Relaxed structures from a DFT study of interstitial H in amorphous InGaZnO4 (cooled at 3 K/ps)

They can include metastable forms and reference structures, such as a clean host or a free molecule. Learned potentials proposed many of the starting structures, and made any amorphous part.

A periodic cell (24 Ga, 24 In, 96 O and 24 Zn atoms), relaxed in r2SCAN:
168
Lattice="12.8569 0 0 0 12.8569 0 0 0 12.8569" pbc="T T T"
O 3.865 12.646 0.126
Ga 2.566 1.166 0.262
In 8.055 2.989 0.257
O 9.696 9.22 0.254
O 1.148 12.663 0.332
Zn 2.394 11.109 0.353
Zn 10.216 0.042 0.58
O 6.592 9.336 0.71
O 6.455 4.46 0.757
O 11.024 6.315 0.827
O 3.824 7.147 0.895
Ga 4.672 4.066 1.011
Zn 0.047 6.81 0.995
Zn 4.379 9.005 0.978
In 5.583 0.577 1.131
O 7.928 6.907 1.078
O 0.04 8.746 1.119
O 4.179 2.217 1.215
Zn 0.359 3.553 1.224
O 1.198 5.309 1.371
Zn 7.538 10.929 1.411
In 11.061 10.193 1.529
O 7.224 1.718 1.734
O 1.551 2.033 1.709
O 9.359 4.003 1.726
O 9.287 11.649 1.796
O 11.296 0.798 2.036
O 2.796 10.212 2.052
Ga 6.819 8.09 2.169
In 0.396 0.225 2.334
O 6.058 11.802 2.298
Zn 10.456 2.471 2.357
In 7.735 5.256 2.416
Ga 10.821 5.316 2.427
O 3.945 4.559 2.617
O 12.8 11.038 2.734
O 11.864 3.775 2.816
O 5.052 8.8 2.813
In 1.205 9.15 2.816
In 4.178 6.746 3.038
In 3.06 2.564 3.128
Ga 1.298 5.668 3.137
O 6.291 6.548 3.245
O 8.041 9.008 3.22
In 4.438 10.932 3.223
O 3.507 0.044 3.446
O 12.369 6.286 3.435
O 2.159 7.279 3.386
O 10.818 9.395 3.441
Zn 9.571 12.658 3.435
Ga 7.434 2.213 3.466
O 9.497 6.057 3.544
O 9.203 1.75 3.802
Zn 9.661 7.978 3.786
O 7.09 3.94 3.938
O 1.651 4.14 4.134
O 0.894 1.027 4.308
O 6.378 1.244 4.603
Ga 7.662 9.997 4.676
In 11.876 10.595 4.732
Zn 12.696 3.757 4.789
O 8.431 11.687 4.82
O 10.998 12.523 4.818
O 0.465 8.902 4.891
O 5.893 10.705 4.905
Zn 6.115 5.341 4.976
O 3.723 2.582 5.12
O 4.223 5.973 5.136
In 2.508 12.722 5.21
In 12.466 7.028 5.398
O 3.228 10.479 5.354
Ga 12.408 0.613 5.509
Zn 9.714 2.475 5.481
Zn 3.053 4.414 5.494
Zn 9.407 5.861 5.554
O 0.776 11.498 5.599
O 10.485 7.501 5.734
Ga 5.416 2.295 5.778
O 11.753 2.397 5.772
In 6.694 12.401 5.893
Ga 1.623 9.816 6.079
O 7.485 6.207 6.207
O 8.091 9.034 6.174
O 0.042 5.21 6.278
O 5.235 8.293 6.268
Ga 4.756 10.026 6.282
O 9.447 4.131 6.351
Zn 9.714 12.085 6.448
O 5.823 3.915 6.571
Ga 3.963 6.876 6.771
O 2.492 8.059 6.82
O 11.011 10.601 6.796
Ga 6.862 7.779 6.996
Zn 9.916 8.956 6.995
O 5.879 1.066 7.115
O 9.567 1.209 7.059
O 2.853 0.262 7.187
O 12.362 0.254 7.393
O 2.982 5.064 7.362
In 7.74 4.484 7.504
O 8.033 11.866 7.532
O 5.323 11.154 7.581
O 0.712 9.836 7.736
In 11.303 2.162 7.881
Zn 4.541 3.948 8.067
In 1.021 4.95 8.136
O 5.258 6.533 8.105
Ga 12.348 11.262 8.11
Zn 1.358 0.922 8.158
In 7.901 0.979 8.382
O 0.441 2.693 8.494
Ga 1.661 8.363 8.455
In 4.48 0.313 8.564
O 7.312 8.427 8.675
O 7.498 2.931 8.806
O 0.558 6.98 8.771
O 10.198 8.326 8.802
O 8.668 5.679 8.941
O 3.8 2.339 8.953
In 6.965 10.641 8.956
Ga 8.705 7.43 9.402
O 2.852 9.387 9.37
O 1.047 12.227 9.374
Zn 11.674 7.386 9.559
O 6.365 12.779 9.596
O 10.522 2.925 9.661
O 11.569 11.09 9.764
Ga 5.147 6.339 9.928
O 5.178 4.475 9.959
Ga 2.287 11.015 9.959
O 1.511 4.511 10.188
Zn 9.8 4.69 10.23
O 3.764 12.059 10.241
O 8.858 0.506 10.272
O 11.537 5.595 10.296
Zn 6.823 3.51 10.486
O 5.699 9.979 10.565
O 8.353 10.292 10.573
In 0.369 2.62 10.672
In 3.42 3.435 10.685
O 3.559 6.969 10.681
Zn 4.118 8.819 10.745
O 11.951 1.043 10.931
Ga 10.193 1.597 10.899
In 10.313 10.069 11.04
Ga 7.223 0.416 11.165
O 6.255 7.05 11.185
Ga 0.184 5.381 11.304
O 8.854 7.376 11.277
In 12.779 12.074 11.333
O 11.541 8.304 11.368
O 2.194 1.967 11.512
O 8.318 4.373 11.507
O 1.289 10.442 11.507
Ga 4.886 11.439 11.624
In 7.239 8.892 11.671
O 6.605 2.034 11.781
O 1.133 6.823 12.028
Zn 0.465 8.781 12.002
O 12.632 3.841 12.259
Zn 7.362 5.923 12.305
O 3.845 10.013 12.316
O 3.603 4.584 12.426
Ga 2.98 6.343 12.368
O 6.495 12.128 12.408
O 9.641 1.683 12.637
Ga 10.14 7.523 12.618
O 11.21 11.415 12.57

A periodic cell (24 Ga, 1 H, 24 In, 96 O and 24 Zn atoms, charge -1), relaxed in r2SCAN:
169
Lattice="12.8569 0 0 0 12.8569 0 0 0 12.8569" pbc="T T T"
Ga 9.904 7.062 0.02
H 8.024 10.335 0.112
O 3.729 12.674 0.179
Ga 2.469 1.228 0.312
In 7.938 2.911 0.254
O 1.033 12.786 0.433
Zn 2.282 11.203 0.469
Zn 10.224 0.018 0.585
O 5.986 8.34 0.564
O 6.466 4.535 0.725
O 8.279 6.732 0.842
Zn 0.172 6.819 0.844
Ga 4.739 4.029 1.039
O 11.202 6.207 1.026
Zn 4.119 8.96 1.039
O 3.449 7.153 1.104
O 0.19 8.729 1.065
Zn 0.286 3.663 1.196
In 5.428 0.466 1.29
O 4.154 2.225 1.271
In 11.098 10.077 1.45
O 1.175 5.341 1.516
Zn 7.678 10.938 1.581
O 7.091 1.629 1.742
O 1.49 2.171 1.703
O 9.193 3.862 1.674
O 9.454 11.621 1.903
O 11.258 0.91 2.041
O 2.733 10.234 2.101
O 5.993 11.573 2.24
Zn 10.425 2.585 2.339
Ga 6.528 8.184 2.293
In 0.322 0.285 2.391
In 7.855 5.293 2.383
O 4.043 4.57 2.649
Ga 11.079 5.543 2.74
O 12.735 11.024 2.708
O 11.85 3.848 2.922
In 1.192 9.096 2.872
O 7.875 9.27 2.875
O 4.855 8.785 2.982
In 2.99 2.733 3.092
O 6.34 6.555 3.149
In 4.13 6.703 3.122
Ga 1.264 5.743 3.266
O 3.581 0.051 3.395
Ga 7.41 2.213 3.433
O 10.762 9.302 3.404
In 4.358 10.883 3.354
Zn 9.652 12.749 3.43
O 9.536 6.071 3.639
O 2.16 7.303 3.637
O 12.439 6.413 3.736
O 9.173 1.777 3.806
O 7.086 3.949 3.851
Zn 9.655 7.99 4.143
O 1.701 4.176 4.169
O 0.874 1.244 4.282
Ga 7.643 10.083 4.486
O 6.37 1.242 4.601
In 11.8 10.586 4.647
Zn 12.74 3.651 4.815
O 8.404 11.737 4.783
O 10.998 12.527 4.835
Zn 6.133 5.247 4.926
O 0.503 9.042 4.99
O 5.891 10.615 4.974
O 3.647 2.469 5.136
In 2.608 0.24 5.169
O 4.265 5.89 5.157
O 3.264 10.591 5.33
O 0.762 11.79 5.375
Ga 12.448 0.579 5.532
Zn 9.699 2.398 5.498
Zn 3.027 4.376 5.596
O 8.394 8.822 5.622
Zn 9.613 5.726 5.669
Ga 5.387 2.252 5.788
O 11.726 2.335 5.804
In 12.683 7.059 5.783
O 10.64 7.375 5.912
In 6.632 12.334 5.875
O 7.599 6.093 6.038
Ga 1.579 10.248 5.966
O 5.432 8.165 6.065
O 0.063 5.023 6.274
Ga 4.612 9.783 6.375
Zn 9.692 12.052 6.437
O 5.801 3.875 6.532
O 9.528 4.013 6.489
Ga 7.122 7.765 6.639
Ga 4.136 6.842 6.791
O 11.024 10.568 6.76
O 3.072 8.397 7.018
Zn 9.987 8.896 7.04
O 5.79 0.956 7.073
O 9.547 1.135 7.087
O 2.768 0.27 7.209
O 12.314 0.253 7.42
O 2.972 5.112 7.389
In 7.724 4.496 7.501
O 7.982 11.75 7.505
O 5.198 10.969 7.636
O 0.884 10.157 7.676
In 11.216 2.27 7.893
O 0.534 7.231 7.877
Zn 4.583 4.049 8.114
O 5.365 6.359 8.093
Ga 12.261 11.325 8.149
Zn 1.258 0.89 8.19
In 0.952 4.906 8.16
O 7.437 8.5 8.26
Ga 1.708 8.567 8.275
In 7.865 0.889 8.36
O 0.392 2.66 8.548
In 4.432 0.27 8.56
O 7.415 2.855 8.675
O 8.592 5.783 8.845
O 10.186 8.26 8.81
In 6.897 10.493 8.902
O 3.954 2.342 8.963
Zn 11.757 7.282 9.265
O 0.944 12.28 9.481
O 12.224 5.454 9.645
Ga 8.567 7.538 9.571
O 6.334 12.7 9.553
O 10.419 3.049 9.681
O 2.524 9.283 9.719
O 11.345 11.229 9.718
Ga 5.435 6.364 9.916
O 5.269 4.513 10.028
O 1.796 4.469 10.134
Ga 2.158 11.053 10.09
Zn 9.736 4.878 10.196
O 3.695 12.034 10.22
O 8.75 0.572 10.285
Zn 6.872 3.444 10.385
O 8.466 9.49 10.403
O 12.279 8.544 10.615
O 5.714 10.02 10.623
In 0.405 2.624 10.687
In 3.565 3.371 10.725
O 6.915 7.106 10.786
Zn 4.1 8.902 10.79
In 10.522 9.653 10.842
Ga 10.089 1.694 10.907
O 4.014 7.011 10.91
O 11.864 1.153 10.997
Ga 7.08 0.474 11.142
Ga 0.462 5.398 11.124
O 9.74 6.705 11.071
In 12.584 12.117 11.346
O 2.218 1.972 11.516
O 8.3 4.234 11.457
O 6.447 2.086 11.728
O 1.241 10.666 11.686
Ga 4.755 11.512 11.668
Zn 0.695 8.821 11.939
In 7.135 9.102 11.943
O 1.325 6.79 11.965
O 12.703 3.994 12.17
Zn 7.39 5.811 12.211
Ga 3.13 6.313 12.412
O 3.78 10.066 12.354
O 6.311 12.239 12.388
O 3.653 4.546 12.479
O 9.531 1.609 12.642
O 11.107 11.353 12.56
O 10.2 8.861 12.853

A periodic cell (24 Ga, 1 H, 24 In, 96 O and 24 Zn atoms, charge -1), relaxed in HSE06:
169
Lattice="12.8569 0 0 0 12.8569 0 0 0 12.8569" pbc="T T T"
Ga 9.912 7.063 0.02
O 10.218 8.858 0.01
H 8.04 10.348 0.092
In 7.929 2.897 0.242
O 3.745 12.689 0.186
Ga 2.482 1.238 0.338
Zn 2.295 11.22 0.48
O 1.06 12.8 0.474
Zn 10.236 0.024 0.59
O 6.01 8.396 0.575
O 6.466 4.525 0.713
O 8.287 6.72 0.826
Zn 0.178 6.82 0.835
Ga 4.743 4.029 1.033
O 11.206 6.208 1.032
Zn 4.126 8.969 1.031
O 3.49 7.15 1.084
O 0.202 8.727 1.074
Zn 0.293 3.671 1.202
In 5.434 0.459 1.301
O 4.157 2.228 1.295
O 1.162 5.347 1.538
In 11.101 10.086 1.453
Zn 7.685 10.928 1.588
O 7.079 1.635 1.74
O 1.501 2.188 1.722
O 9.151 3.831 1.678
O 9.463 11.625 1.902
O 11.265 0.928 2.04
O 2.744 10.227 2.102
O 5.993 11.57 2.243
Ga 6.521 8.197 2.301
In 0.311 0.287 2.394
Zn 10.42 2.6 2.368
In 7.848 5.298 2.357
O 4.036 4.592 2.629
O 12.738 11.025 2.708
Ga 11.088 5.569 2.751
O 11.831 3.869 2.944
In 1.199 9.107 2.867
O 7.863 9.274 2.9
O 4.857 8.788 2.99
In 2.985 2.788 3.086
O 6.333 6.559 3.121
In 4.129 6.713 3.107
Ga 1.259 5.759 3.28
O 3.616 0.007 3.441
Ga 7.429 2.246 3.415
O 10.762 9.321 3.401
In 4.366 10.87 3.365
Zn 9.658 12.753 3.431
O 9.528 6.095 3.61
O 2.165 7.315 3.6
O 9.175 1.781 3.821
O 7.074 3.973 3.825
O 12.44 6.416 3.765
Zn 9.644 8.015 4.134
O 1.692 4.195 4.181
O 0.867 1.212 4.279
Ga 7.626 10.084 4.51
O 6.401 1.284 4.6
In 11.808 10.584 4.641
Zn 12.722 3.675 4.84
O 8.406 11.734 4.779
O 11.004 12.515 4.836
Zn 6.13 5.26 4.918
O 0.5 9.034 4.979
O 5.891 10.644 5.004
O 3.653 2.486 5.1
In 2.598 0.23 5.161
O 4.261 5.912 5.151
O 3.256 10.564 5.333
O 0.759 11.777 5.38
Ga 12.447 0.566 5.533
Zn 9.714 2.382 5.528
Zn 3.039 4.388 5.592
Zn 9.566 5.742 5.629
O 8.38 8.824 5.632
Ga 5.378 2.259 5.775
O 11.742 2.325 5.839
In 12.658 7.06 5.806
In 6.653 12.382 5.824
O 10.627 7.376 5.898
O 7.571 6.108 6.049
Ga 1.572 10.233 5.957
O 5.426 8.186 6.076
O 0.064 5.036 6.296
O 9.47 4.03 6.429
Ga 4.596 9.791 6.392
Zn 9.683 12.036 6.437
O 5.788 3.875 6.529
Ga 7.106 7.775 6.657
Ga 4.139 6.85 6.789
O 11.019 10.56 6.755
O 5.765 0.941 7.041
O 3.07 8.388 7.031
Zn 9.982 8.883 7.046
O 9.562 1.116 7.11
O 2.777 0.295 7.189
O 12.321 0.23 7.423
O 2.966 5.1 7.391
In 7.718 4.494 7.487
O 7.944 11.763 7.485
O 0.878 10.147 7.664
O 5.143 10.943 7.686
In 11.253 2.192 7.926
O 0.528 7.246 7.872
Zn 4.571 4.033 8.114
O 5.358 6.384 8.093
Ga 12.258 11.299 8.139
Zn 1.271 0.865 8.198
In 0.957 4.9 8.166
O 7.442 8.52 8.266
Ga 1.708 8.571 8.274
In 7.864 0.883 8.357
In 4.436 0.258 8.546
O 0.4 2.63 8.58
O 7.411 2.845 8.646
O 10.185 8.227 8.806
O 8.557 5.773 8.851
In 6.862 10.498 8.879
O 3.971 2.322 8.984
Zn 11.769 7.278 9.28
O 0.946 12.261 9.485
O 6.335 12.703 9.54
O 12.267 5.454 9.643
Ga 8.565 7.533 9.578
O 10.418 3.021 9.663
O 2.502 9.286 9.729
O 11.351 11.196 9.713
Ga 5.437 6.36 9.91
O 5.261 4.512 10.014
O 1.812 4.449 10.126
Ga 2.166 11.056 10.113
Zn 9.707 4.859 10.185
O 3.7 12.039 10.219
O 8.746 0.568 10.271
Zn 6.862 3.428 10.361
O 8.485 9.455 10.416
O 12.264 8.533 10.646
O 5.729 10.027 10.62
In 0.421 2.602 10.707
In 3.568 3.363 10.723
O 6.908 7.104 10.785
Zn 4.103 8.916 10.773
Ga 10.087 1.683 10.9
O 4.026 7.022 10.903
In 10.519 9.636 10.854
O 11.867 1.14 10.992
Ga 7.079 0.469 11.13
Ga 0.493 5.379 11.12
O 9.733 6.684 11.079
In 12.566 12.098 11.317
O 8.289 4.209 11.445
O 2.228 1.983 11.543
O 6.456 2.079 11.712
O 1.235 10.687 11.699
Ga 4.754 11.522 11.669
Zn 0.693 8.834 11.949
In 7.138 9.115 11.933
O 1.338 6.773 11.968
O 12.726 3.982 12.164
Zn 7.412 5.803 12.193
O 3.78 10.078 12.341
Ga 3.15 6.315 12.399
O 6.308 12.246 12.38
O 3.67 4.547 12.465
O 9.517 1.596 12.623
O 11.122 11.354 12.565

A periodic cell (24 Ga, 24 In, 96 O and 24 Zn atoms), relaxed in r2SCAN:
168
Lattice="12.8569 0 0 0 12.8569 0 0 0 12.8569" pbc="T T T"
Ga 9.749 7.147 0.041
O 3.806 12.669 0.044
In 7.95 2.845 0.232
Ga 2.498 1.232 0.254
Zn 2.361 11.195 0.426
O 1.105 12.758 0.417
Zn 10.204 12.8 0.537
O 6.46 4.459 0.684
O 6.567 9.26 0.747
Zn 0.074 6.854 0.768
O 8.084 6.783 0.866
O 3.957 7.119 0.912
Ga 4.708 4.027 0.987
O 11.079 6.338 1.027
O 0.094 8.762 1.008
Zn 4.266 9.03 1.048
Zn 0.317 3.691 1.144
In 5.462 0.491 1.163
O 4.126 2.207 1.195
O 1.144 5.415 1.429
In 11.026 10.024 1.407
Zn 7.503 10.901 1.515
O 1.473 2.178 1.644
O 9.217 3.848 1.606
O 7.094 1.619 1.726
O 9.292 11.529 1.769
O 11.209 0.82 2.017
O 2.767 10.196 2.06
Ga 6.727 8.124 2.235
In 0.325 0.279 2.347
Zn 10.433 2.545 2.307
O 5.953 11.7 2.303
In 7.854 5.212 2.372
O 4.016 4.555 2.597
Ga 11.07 5.553 2.711
O 12.721 11.029 2.665
O 11.842 3.854 2.842
In 1.139 9.14 2.799
O 5.006 8.778 2.869
In 2.977 2.7 3.049
In 4.197 6.71 3.045
O 6.364 6.514 3.085
O 8.049 9.054 3.096
Ga 1.281 5.774 3.191
O 3.457 0.071 3.341
In 4.342 10.91 3.337
Zn 9.599 12.669 3.343
Ga 7.386 2.169 3.428
O 2.209 7.342 3.404
O 10.835 9.244 3.363
O 9.524 6.046 3.618
O 12.452 6.411 3.696
O 9.156 1.726 3.751
O 7.091 3.912 3.863
O 1.695 4.203 4.1
Zn 9.594 8.006 4.087
O 0.834 1.27 4.236
O 6.317 1.217 4.575
Ga 7.639 10.026 4.57
In 11.802 10.576 4.612
O 8.394 11.707 4.734
Zn 12.748 3.657 4.756
O 10.97 12.507 4.778
Zn 6.144 5.247 4.916
O 0.523 9.027 4.948
O 5.879 10.589 4.948
In 2.57 0.283 5.148
O 3.622 2.48 5.108
O 4.275 5.906 5.102
O 3.281 10.562 5.286
O 0.753 11.796 5.318
Zn 9.692 2.374 5.431
Ga 12.415 0.583 5.473
Zn 3.016 4.4 5.534
Zn 9.593 5.725 5.645
O 11.713 2.347 5.739
In 12.632 7.068 5.745
Ga 5.354 2.234 5.773
O 8.368 8.878 5.829
In 6.619 12.326 5.829
O 10.597 7.396 5.89
Ga 1.585 10.263 5.899
O 7.596 6.083 6.061
O 5.464 8.151 6.106
O 0.06 5.041 6.236
Ga 4.625 9.771 6.349
O 9.531 3.987 6.438
Zn 9.691 12.045 6.381
O 5.793 3.854 6.506
Ga 7.126 7.736 6.744
O 11.047 10.569 6.744
Ga 4.151 6.815 6.765
O 9.553 1.133 7.044
O 3.092 8.367 6.992
O 5.795 0.946 7.057
Zn 9.992 8.912 7.073
O 2.777 0.276 7.18
O 2.969 5.127 7.341
O 12.334 0.273 7.369
In 7.722 4.413 7.45
O 7.984 11.75 7.438
O 0.934 10.192 7.626
O 5.217 10.963 7.602
In 11.212 2.288 7.824
O 0.466 7.283 7.867
Zn 4.573 4.044 8.083
In 0.93 4.933 8.126
O 5.392 6.284 8.058
Ga 12.3 11.352 8.091
Zn 1.278 0.931 8.162
Ga 1.714 8.569 8.197
In 7.876 0.857 8.324
O 7.415 8.401 8.426
In 4.446 0.257 8.54
O 0.379 2.687 8.512
O 7.431 2.812 8.677
O 8.673 5.645 8.802
O 3.948 2.337 8.931
O 10.127 8.294 8.891
In 6.922 10.519 8.873
Zn 11.765 7.352 9.3
Ga 8.601 7.33 9.514
O 0.989 12.328 9.459
O 12.203 5.503 9.644
O 6.357 12.661 9.553
O 10.503 3 9.688
O 2.43 9.248 9.712
O 11.478 11.179 9.701
Ga 5.426 6.319 9.879
O 5.281 4.47 10.035
Ga 2.173 11.059 10.022
O 1.778 4.51 10.086
O 8.819 0.499 10.212
Zn 9.759 4.775 10.216
O 3.75 11.961 10.169
Zn 6.811 3.3 10.392
O 8.418 10.057 10.449
O 5.679 9.921 10.539
In 0.343 2.665 10.652
In 3.511 3.377 10.674
Zn 4.044 8.873 10.715
O 3.984 6.981 10.798
O 6.898 7.06 10.809
In 10.449 9.758 10.837
Ga 10.119 1.625 10.878
O 12.044 8.402 10.89
Ga 7.2 0.322 11.138
O 11.894 1.136 11.07
Ga 0.479 5.453 11.1
O 9.562 6.65 11.12
In 12.652 12.116 11.347
O 8.278 4.136 11.413
O 2.169 1.984 11.471
O 1.295 10.663 11.647
Ga 4.831 11.427 11.611
O 6.488 1.906 11.745
In 7.214 9.033 11.724
Zn 0.707 8.852 11.868
O 1.371 6.846 11.951
O 12.688 4.054 12.134
Zn 7.402 5.7 12.181
O 3.833 10.005 12.336
O 3.609 4.535 12.435
Ga 3.167 6.324 12.359
O 6.472 12.019 12.386
O 11.141 11.293 12.524
O 9.502 1.52 12.594
O 9.762 8.98 12.836

A periodic cell (24 Ga, 1 H, 24 In, 96 O and 24 Zn atoms, charge +1), relaxed in r2SCAN:
169
Lattice="12.8569 0 0 0 12.8569 0 0 0 12.8569" pbc="T T T"
O 3.859 12.671 0.071
Ga 2.542 1.186 0.238
Ga 9.552 7.365 0.226
O 9.908 9.135 0.228
In 8.075 2.971 0.257
O 1.137 12.685 0.334
Zn 2.417 11.158 0.351
Zn 10.213 0.024 0.557
O 6.677 9.289 0.699
O 6.435 4.463 0.775
O 10.929 6.33 0.904
O 3.852 7.14 0.879
Ga 4.642 4.055 1.012
O 7.963 6.849 1.033
Zn 12.812 6.825 0.971
Zn 4.341 9.014 0.988
In 5.574 0.596 1.084
O 0.102 8.748 1.077
O 4.162 2.216 1.2
Zn 0.347 3.564 1.179
O 1.136 5.338 1.335
Zn 7.516 10.974 1.341
In 11.13 10.197 1.525
O 7.211 1.72 1.724
O 1.534 2.058 1.688
O 9.341 3.982 1.744
O 9.279 11.624 1.764
O 11.275 0.764 2.042
O 2.813 10.219 2.033
Ga 6.778 8.14 2.221
O 6.027 11.805 2.242
In 0.392 0.237 2.326
Zn 10.455 2.449 2.356
In 7.745 5.203 2.46
Ga 10.844 5.299 2.49
O 3.92 4.559 2.609
O 12.83 11.034 2.727
O 11.867 3.749 2.809
O 5.043 8.81 2.808
In 1.23 9.143 2.807
In 4.178 6.725 3.019
In 3.046 2.525 3.126
Ga 1.294 5.659 3.102
O 6.309 6.546 3.165
O 8.07 8.963 3.238
In 4.429 10.968 3.218
O 3.474 0.083 3.415
O 12.368 6.275 3.441
O 2.164 7.265 3.366
O 10.845 9.385 3.43
Zn 9.585 12.642 3.406
Ga 7.425 2.181 3.464
O 9.485 6.046 3.566
O 9.194 1.739 3.801
Zn 9.701 7.974 3.843
O 7.056 3.908 3.958
O 1.661 4.139 4.107
O 0.887 1.042 4.299
O 6.356 1.215 4.584
Ga 7.681 10.004 4.662
In 11.892 10.595 4.728
Zn 12.717 3.734 4.767
O 8.442 11.69 4.803
O 11.004 12.518 4.801
O 0.489 8.9 4.875
O 5.908 10.708 4.866
Zn 6.135 5.332 5.005
O 3.741 2.59 5.109
O 4.264 5.985 5.107
In 2.504 12.739 5.199
O 3.245 10.498 5.319
Zn 3.085 4.426 5.442
In 12.509 7.025 5.401
Ga 12.396 0.625 5.499
Zn 9.709 2.486 5.468
Zn 9.438 5.863 5.586
O 0.79 11.502 5.59
O 10.521 7.497 5.746
Ga 5.434 2.301 5.762
O 11.744 2.405 5.756
In 6.7 12.395 5.888
Ga 1.638 9.831 6.06
O 0.054 5.183 6.244
O 7.506 6.213 6.214
O 5.265 8.3 6.24
O 8.095 9.043 6.168
Ga 4.773 10.028 6.244
O 9.47 4.132 6.373
Zn 9.731 12.104 6.432
O 5.854 3.913 6.571
Ga 3.991 6.89 6.742
O 2.54 8.092 6.792
O 11.017 10.609 6.781
Ga 6.877 7.789 7.005
Zn 9.908 8.987 6.971
O 5.904 1.082 7.108
O 9.572 1.228 7.054
O 2.859 0.269 7.173
O 3.032 5.069 7.317
O 12.347 0.264 7.377
In 7.764 4.496 7.525
O 5.345 11.168 7.535
O 8.053 11.878 7.517
O 0.696 9.814 7.708
In 11.297 2.191 7.868
Zn 4.565 3.937 8.05
Zn 1.34 0.906 8.123
In 1.08 4.882 8.062
O 5.281 6.555 8.085
Ga 12.338 11.261 8.115
In 7.905 0.99 8.364
Ga 1.668 8.356 8.41
In 4.492 0.331 8.538
O 0.454 2.695 8.457
O 0.597 6.921 8.626
O 7.326 8.443 8.688
O 7.53 2.94 8.817
O 10.178 8.323 8.76
O 3.811 2.351 8.937
In 6.981 10.664 8.928
O 8.685 5.684 8.977
Zn 11.705 7.352 9.238
O 1.018 12.205 9.325
Ga 8.707 7.432 9.432
O 2.808 9.374 9.384
O 6.374 12.783 9.583
O 10.604 2.992 9.693
O 11.525 11.097 9.756
Ga 5.142 6.338 9.896
Ga 2.287 11.036 9.92
O 5.189 4.477 9.952
O 1.502 4.525 10.145
O 3.766 12.069 10.196
O 8.869 0.555 10.254
Zn 9.827 4.738 10.288
O 11.491 5.798 10.408
Zn 6.827 3.488 10.484
O 5.671 9.992 10.509
In 0.354 2.633 10.641
O 8.341 10.356 10.592
In 3.416 3.44 10.664
O 3.576 6.972 10.678
Zn 4.093 8.83 10.733
O 11.959 1.042 10.91
Ga 10.212 1.626 10.89
O 11.878 8.498 11.026
In 10.297 10.014 11.044
Ga 7.244 0.407 11.149
O 6.285 7.032 11.144
Ga 0.201 5.41 11.26
O 8.927 7.539 11.289
In 12.752 12.061 11.308
H 11.481 7.72 11.447
O 2.178 1.986 11.487
O 8.308 4.388 11.531
O 1.35 10.521 11.51
In 7.181 8.917 11.589
Ga 4.876 11.458 11.589
O 6.614 2.02 11.79
O 1.158 6.837 12.014
Zn 0.702 8.812 12.026
O 12.62 3.875 12.212
Zn 7.149 5.806 12.301
O 3.876 10.017 12.312
O 3.604 4.583 12.411
Ga 2.987 6.34 12.362
O 6.5 12.116 12.385
O 9.67 1.689 12.635
O 11.203 11.399 12.556
